Relaxed surfaces of SiF8S (R3)

Miller indices refer to the conventional cell with roughly a = 6.7 Å, c = 11.4 Å. A slab's termination, or an adsorbate's site, needn't be the most stable one. Unless it was free, the lattice is the bulk crystal's, which may come from another functional.

A (0001) slab (24 F, 3 S and 3 Si atoms), relaxed in r2SCAN+rVV10 with the first 14 atoms held:
30
Lattice="6.8203 0 0 -3.4102 5.9066 0 0 0 24.2198" pbc="T T F"
F 3.353 0.653 10.276
F 4.579 2.577 10.276
F 2.299 2.677 10.276
F 0 3.938 10.402
F 0.075 2.302 12.037
Si 0 3.938 12.048
F -1.454 4.69 12.037
F 1.379 4.82 12.037
S 0 0 13.046
F 0 3.938 13.69
F 1.168 0.609 13.818
F 5.709 0.708 13.818
F 3.353 4.59 13.818
F 3.41 1.969 13.944
F 0 0 6.942
Si 0 0 8.548
F 5.357 0.748 8.586
F 1.379 0.893 8.586
F 3.494 4.265 8.586
S 3.41 1.969 9.492
F 0 0 10.222
F 3.434 0.326 15.58
Si 3.41 1.969 15.568
F 1.975 2.77 15.58
F 4.821 2.811 15.58
S 0 3.938 16.513
F 3.41 1.969 17.219
F -0.013 2.621 17.304
F -1.134 4.607 17.304
F 1.147 4.585 17.304
